Relaxed structures from a DFT study of Nd in place of Al at the 180° domain wall on (10-10) in wurtzite AlN

They can include metastable forms and reference structures, such as a clean host or a free molecule. Learned potentials proposed many of the starting structures, and made any amorphous part.

The defect with the wall at one place (Al107N108Nd), relaxed in r2SCAN+rVV10:
216
Lattice="9.9454 0 0 0 9.3111 0 -0.0006 1.5534 24.2525" pbc="T T T"
N 2.727 2.241 0.939
Al 4.645 2.241 0.945
N 7.697 2.241 0.935
Al 9.617 2.241 0.937
N 2.727 5.347 0.938
Al 4.645 5.347 0.945
N 7.697 5.347 0.936
Al 9.617 5.348 0.938
N 2.727 8.449 0.94
Al 4.645 8.449 0.947
N 7.697 8.449 0.938
Al 9.617 8.449 0.942
N 0.256 0.691 1.801
Al 2.142 0.69 1.797
N 5.228 0.69 1.81
Al 7.115 0.69 1.797
N 0.256 3.794 1.792
Al 2.143 3.794 1.792
N 5.228 3.794 1.806
Al 7.113 3.794 1.792
N 0.256 6.897 1.802
Al 2.142 6.898 1.797
N 5.228 6.898 1.81
Al 7.115 6.897 1.797
N 2.732 0.691 3.593
Al 4.626 0.691 3.6
N 7.705 0.691 3.593
Al 9.599 0.692 3.59
N 2.734 3.794 3.585
Al 4.626 3.794 3.595
N 7.703 3.794 3.587
Al 9.597 3.794 3.575
N 2.732 6.897 3.594
Al 4.626 6.897 3.601
N 7.705 6.897 3.594
Al 9.599 6.896 3.591
Al 2.144 2.246 4.477
N 5.218 2.244 4.484
Al 7.113 2.244 4.48
N 0.245 2.252 4.462
N 0.245 5.336 4.462
Al 2.144 5.342 4.477
N 5.218 5.344 4.484
Al 7.113 5.344 4.48
N 0.247 8.45 4.468
Al 2.143 8.45 4.482
N 5.217 8.45 4.489
Al 7.115 8.45 4.482
Al 9.594 2.262 6.243
Al 9.594 5.326 6.244
N 2.733 2.249 6.266
Al 4.627 2.246 6.274
N 7.698 2.249 6.272
N 2.733 5.339 6.266
Al 4.627 5.342 6.274
N 7.698 5.339 6.273
N 2.727 8.45 6.278
Al 4.625 8.45 6.28
N 7.705 8.45 6.274
Al 9.604 8.45 6.254
N 0.24 0.721 7.098
N 0.24 6.867 7.098
Al 2.134 0.701 7.154
N 5.22 0.695 7.165
Al 7.114 0.693 7.16
N 0.241 3.794 7.168
Al 2.141 3.794 7.168
N 5.213 3.794 7.179
Al 7.109 3.794 7.174
Al 2.134 6.888 7.154
N 5.22 6.894 7.165
Al 7.114 6.896 7.16
N 2.74 0.728 8.94
Al 4.614 0.716 8.949
Al 9.606 0.709 8.874
N 2.74 6.861 8.94
Al 4.614 6.873 8.949
Al 9.606 6.88 8.874
N 7.695 0.68 8.963
N 2.72 3.795 8.963
Al 4.622 3.795 8.972
N 7.703 3.795 8.969
Al 9.599 3.794 8.964
N 7.695 6.909 8.963
N 0.358 8.45 9.533
Al 2.199 8.45 9.783
N 5.119 8.45 9.833
Al 7 8.45 9.819
N 0.225 2.229 9.868
Al 2.129 2.246 9.861
N 5.222 2.245 9.871
Al 7.115 2.239 9.858
Al 2.129 5.343 9.861
N 5.222 5.344 9.871
N 0.225 5.36 9.868
Al 7.115 5.35 9.858
N 2.747 2.278 11.642
N 2.747 5.311 11.642
N 7.694 2.224 11.662
Al 4.61 2.273 11.665
Al 9.593 2.288 11.688
Al 4.61 5.316 11.665
Al 9.593 5.301 11.689
N 7.695 5.366 11.662
Nd 9.613 8.45 11.672
N 2.659 8.45 11.658
Al 4.604 8.45 11.67
N 7.332 8.45 11.653
Al 2.127 3.795 12.536
Al 7.137 3.795 12.537
Al 6.982 6.869 12.538
Al 6.982 10.031 12.538
N 0.212 3.794 12.554
N 5.226 3.795 12.55
Al 2.242 6.839 12.591
N 5.079 6.87 12.582
N 5.079 10.03 12.582
Al 2.242 10.061 12.591
N 0.37 0.952 12.697
N 0.37 6.636 12.697
Al 0.326 3.795 14.436
N 2.25 3.795 14.42
Al 5.33 3.795 14.432
N 7.25 3.795 14.415
N 7.197 6.893 14.405
N 7.197 10.008 14.405
Al 0.416 6.848 14.507
N 2.334 6.899 14.481
Al 5.266 6.89 14.46
N 2.334 10.001 14.48
Al 5.266 10.011 14.46
Al 0.416 10.053 14.507
Al 7.816 2.237 15.285
Al 2.858 2.265 15.316
N 4.739 2.265 15.322
Al 2.858 5.324 15.316
N 4.739 5.324 15.322
Al 7.816 5.353 15.285
Al 2.874 8.45 15.337
N 4.748 8.45 15.332
Al 7.809 8.45 15.258
N 9.718 8.45 15.276
N 9.702 2.26 15.35
N 9.702 5.33 15.35
Al 5.337 2.248 17.108
N 7.228 2.243 17.088
Al 0.359 2.255 17.125
N 2.255 2.251 17.108
Al 0.359 5.335 17.125
N 2.255 5.339 17.108
Al 5.337 5.342 17.108
N 7.228 5.347 17.088
Al 0.353 8.45 17.097
N 2.248 8.45 17.113
Al 5.349 8.45 17.11
N 7.243 8.45 17.076
Al 2.846 3.795 18.003
N 4.742 3.795 17.999
Al 7.814 3.795 17.983
N 9.709 3.795 18.014
Al 2.843 6.897 17.992
N 4.743 6.898 17.988
Al 7.818 6.898 17.977
N 9.714 6.9 17.989
Al 2.843 10.005 17.992
N 4.743 10.003 17.988
Al 7.818 10.003 17.977
N 9.714 10.001 17.988
Al 0.355 3.795 19.795
N 2.252 3.795 19.789
Al 5.329 3.795 19.786
N 7.225 3.795 19.776
Al 0.355 6.9 19.781
N 2.253 6.898 19.782
Al 5.328 6.898 19.78
N 7.226 6.9 19.77
Al 0.355 10.001 19.78
N 2.253 10.004 19.781
Al 5.329 10.003 19.78
N 7.226 10.002 19.77
Al 2.845 2.242 20.669
N 4.739 2.242 20.671
Al 7.817 2.242 20.66
N 9.71 2.239 20.672
Al 2.845 5.348 20.669
N 4.739 5.348 20.671
Al 7.817 5.348 20.66
N 9.71 5.35 20.672
Al 2.845 8.451 20.664
N 4.739 8.451 20.668
Al 7.817 8.451 20.658
N 9.711 8.451 20.668
N 7.215 8.451 22.449
Al 0.355 2.241 22.465
N 2.242 2.242 22.457
Al 5.329 2.242 22.466
N 7.215 2.242 22.451
Al 0.355 5.349 22.465
N 2.242 5.348 22.457
Al 5.329 5.348 22.465
N 7.215 5.348 22.451
Al 0.356 8.451 22.462
N 2.243 8.451 22.454
Al 5.329 8.451 22.463
Al 2.826 3.795 23.317
N 4.746 3.795 23.322
Al 7.797 3.795 23.312
N 9.716 3.795 23.317
Al 2.827 6.9 23.317
N 4.746 6.9 23.323
Al 7.797 6.9 23.313
N 9.716 6.901 23.318
Al 2.826 10.002 23.319
N 4.746 10.002 23.324
Al 7.798 10.002 23.315
N 9.716 10.001 23.321

The defect with the wall at one place (Al107N108Nd), relaxed in r2SCAN+rVV10:
216
Lattice="9.9454 0 0 0 9.3111 0 -0.0006 1.5534 24.2525" pbc="T T T"
N 2.728 2.241 0.937
Al 4.646 2.241 0.943
N 7.699 2.241 0.937
Al 9.618 2.24 0.938
N 2.728 5.347 0.937
Al 4.647 5.347 0.943
N 7.699 5.347 0.937
Al 9.618 5.348 0.939
N 2.728 8.449 0.939
Al 4.647 8.449 0.945
N 7.699 8.449 0.94
Al 9.618 8.449 0.944
N 0.258 0.691 1.802
Al 2.145 0.69 1.796
N 5.23 0.69 1.809
Al 7.116 0.69 1.798
N 0.259 3.794 1.792
Al 2.145 3.794 1.791
N 5.23 3.794 1.804
Al 7.115 3.794 1.793
N 0.258 6.897 1.803
Al 2.145 6.898 1.797
N 5.23 6.898 1.809
Al 7.116 6.897 1.798
N 2.736 0.691 3.593
Al 4.63 0.691 3.6
N 7.708 0.691 3.595
Al 9.603 0.692 3.591
N 2.738 3.794 3.585
Al 4.63 3.794 3.594
N 7.706 3.794 3.589
Al 9.6 3.794 3.576
N 2.736 6.897 3.593
Al 4.629 6.897 3.6
N 7.708 6.897 3.595
Al 9.603 6.896 3.592
Al 2.148 2.246 4.477
N 5.222 2.244 4.484
Al 7.117 2.244 4.482
N 0.249 2.252 4.463
N 0.249 5.336 4.464
Al 2.148 5.342 4.477
N 5.222 5.344 4.484
Al 7.117 5.344 4.482
N 0.251 8.45 4.469
Al 2.148 8.45 4.482
N 5.221 8.45 4.489
Al 7.12 8.45 4.485
Al 9.599 2.263 6.245
Al 9.599 5.325 6.245
N 2.738 2.25 6.266
Al 4.632 2.247 6.274
N 7.703 2.249 6.275
N 2.738 5.339 6.266
Al 4.632 5.342 6.274
N 7.703 5.339 6.276
N 2.732 8.45 6.278
Al 4.631 8.45 6.28
N 7.71 8.45 6.276
Al 9.609 8.45 6.255
N 0.245 0.722 7.098
N 0.245 6.866 7.098
Al 2.14 0.701 7.155
N 5.226 0.695 7.164
Al 7.12 0.692 7.165
N 0.246 3.794 7.173
Al 2.147 3.794 7.17
N 5.219 3.794 7.179
Al 7.115 3.794 7.179
Al 2.14 6.887 7.155
N 5.226 6.893 7.164
Al 7.12 6.896 7.165
N 2.747 0.73 8.939
Al 4.62 0.717 8.947
Al 9.613 0.711 8.873
N 2.747 6.859 8.938
Al 4.62 6.872 8.947
Al 9.613 6.878 8.873
N 7.703 0.679 8.97
N 2.726 3.794 8.965
Al 4.629 3.794 8.971
N 7.71 3.794 8.974
Al 9.605 3.794 8.97
N 7.703 6.91 8.97
N 0.373 8.45 9.524
Al 2.214 8.45 9.784
N 5.122 8.45 9.829
Al 7.003 8.45 9.831
N 0.232 2.227 9.876
Al 2.14 2.245 9.866
N 5.229 2.245 9.87
Al 7.124 2.239 9.87
Al 2.14 5.343 9.866
N 5.229 5.344 9.87
N 0.232 5.361 9.876
Al 7.124 5.35 9.87
N 2.744 2.272 11.647
N 2.744 5.317 11.647
Nd 9.613 8.45 11.646
N 7.698 2.228 11.673
Al 4.619 2.268 11.658
Al 9.607 2.289 11.695
Al 4.619 5.321 11.658
Al 9.607 5.3 11.695
N 7.698 5.361 11.673
N 2.658 8.45 11.66
Al 4.628 8.45 11.666
N 7.331 8.45 11.663
N 0.237 3.794 12.589
Al 2.127 3.795 12.565
N 5.227 3.795 12.573
Al 7.116 3.795 12.566
Al 2.209 6.84 12.603
N 5.118 6.868 12.59
Al 6.997 6.871 12.58
N 5.118 10.033 12.59
Al 6.997 10.029 12.58
Al 2.209 10.06 12.603
N 0.365 0.941 12.738
N 0.365 6.647 12.738
N 7.707 6.894 14.345
N 7.707 10.006 14.345
N 2.729 3.795 14.364
Al 4.623 3.795 14.372
N 7.713 3.795 14.358
Al 9.603 3.795 14.394
Al 9.605 6.844 14.439
N 2.748 6.894 14.412
Al 4.615 6.892 14.407
N 2.748 10.006 14.412
Al 4.615 10.009 14.407
Al 9.605 10.057 14.439
Al 7.131 2.249 15.235
N 5.215 2.251 15.245
N 5.215 5.338 15.245
Al 7.131 5.341 15.235
N 0.218 8.45 15.243
Al 2.145 8.45 15.244
N 5.225 8.45 15.237
Al 7.141 8.45 15.225
N 0.222 2.275 15.314
Al 2.141 2.251 15.255
N 0.222 5.315 15.314
Al 2.141 5.339 15.255
N 2.264 2.247 17.133
Al 5.314 2.245 17.122
N 7.234 2.244 17.113
N 2.264 5.343 17.133
Al 5.314 5.344 17.122
N 7.234 5.346 17.113
Al 0.333 8.45 17.13
N 2.25 8.45 17.12
Al 5.323 8.45 17.116
N 7.243 8.45 17.106
Al 0.345 2.255 17.165
Al 0.345 5.335 17.165
Al 2.849 3.795 17.99
N 4.734 3.795 17.992
Al 7.814 3.795 17.981
N 9.697 3.795 18.027
Al 2.843 6.901 17.978
N 4.732 6.901 17.982
Al 7.816 6.898 17.975
N 9.701 6.9 17.999
Al 2.844 10 17.977
N 4.732 10 17.982
Al 7.816 10.003 17.975
N 9.701 10.001 17.999
Al 0.356 3.795 19.805
N 2.252 3.795 19.785
Al 5.328 3.795 19.785
N 7.221 3.795 19.777
Al 0.356 6.901 19.789
N 2.252 6.9 19.776
Al 5.327 6.899 19.778
N 7.222 6.899 19.771
Al 0.356 10 19.788
N 2.252 10.002 19.776
Al 5.327 10.002 19.778
N 7.222 10.002 19.771
Al 2.842 2.241 20.663
N 4.737 2.241 20.666
Al 7.813 2.242 20.66
N 9.708 2.239 20.675
Al 2.842 5.349 20.663
N 4.737 5.349 20.666
Al 7.813 5.348 20.66
N 9.709 5.351 20.675
Al 2.842 8.451 20.66
N 4.737 8.451 20.664
Al 7.813 8.451 20.658
N 9.708 8.451 20.671
Al 0.356 2.241 22.468
N 2.242 2.242 22.455
Al 5.328 2.242 22.462
N 7.214 2.242 22.452
Al 0.356 5.349 22.468
N 2.242 5.348 22.455
Al 5.328 5.348 22.462
N 7.214 5.348 22.452
Al 0.355 8.451 22.465
N 2.242 8.451 22.453
Al 5.328 8.451 22.461
N 7.214 8.451 22.45
Al 2.827 3.795 23.315
N 4.746 3.795 23.319
Al 7.797 3.795 23.313
N 9.716 3.795 23.319
Al 2.827 6.9 23.316
N 4.746 6.9 23.32
Al 7.797 6.9 23.314
N 9.716 6.901 23.32
Al 2.827 10.002 23.317
N 4.745 10.002 23.322
Al 7.798 10.002 23.316
N 9.716 10.001 23.323
